Relaxed crystal structures

K3In2Br5 (I4/mmm), relaxed in r2SCAN+rVV10:
{"group": "I4/mmm", "cell": {"a": 4.624, "c": 32.727}, "sites": [["K", "2a", 0, 0, 0], ["K", "4e", 0, 0, 0.1991], ["In", "4e", 0, 0, 0.4001], ["Br", "2b", 0, 0, 0.5], ["Br", "4e", 0, 0, 0.0995], ["Br", "4e", 0, 0, 0.2993]]}

K2BiBr6 (P21/c), relaxed in r2SCAN+rVV10:
{"group": "P2_1/c", "cell": {"a": 7.445, "b": 7.691, "c": 12.762, "beta": 124.88}, "sites": [["K", "4e", 0.2741, 0.0733, 0.7534], ["Bi", "2a", 0, 0, 0], ["Br", "4e", 0.1784, 0.0036, 0.2585], ["Br", "4e", 0.2345, 0.6995, 0.0333], ["Br", "4e", 0.3443, 0.2042, 0.0431]]}

K2NiBr6 (C2/m), relaxed in r2SCAN+rVV10:
{"group": "C2/m", "cell": {"a": 7.341, "b": 7.044, "c": 11.429, "beta": 99.78}, "sites": [["Ni", "2a", 0, 0, 0], ["K", "4i", 0.5724, 0, 0.1998], ["Br", "4e", 0.25, 0.25, 0], ["Br", "4i", 0.0416, 0, 0.2238], ["Br", "4i", 0.3632, 0, 0.4245]]}

K2NiBr6 (P21/c), relaxed in r2SCAN+rVV10:
{"group": "P2_1/a", "cell": {"a": 7.741, "b": 6.674, "c": 10.647, "beta": 100.32}, "sites": [["Ni", "2a", 0, 0, 0], ["K", "4e", 0.6421, -0.0479, 0.2405], ["Br", "4e", 0.1901, 0.3109, -0.0294], ["Br", "4e", 0.0404, 1.0586, 0.2345], ["Br", "4e", 0.3593, 1.0109, 0.4253]]}
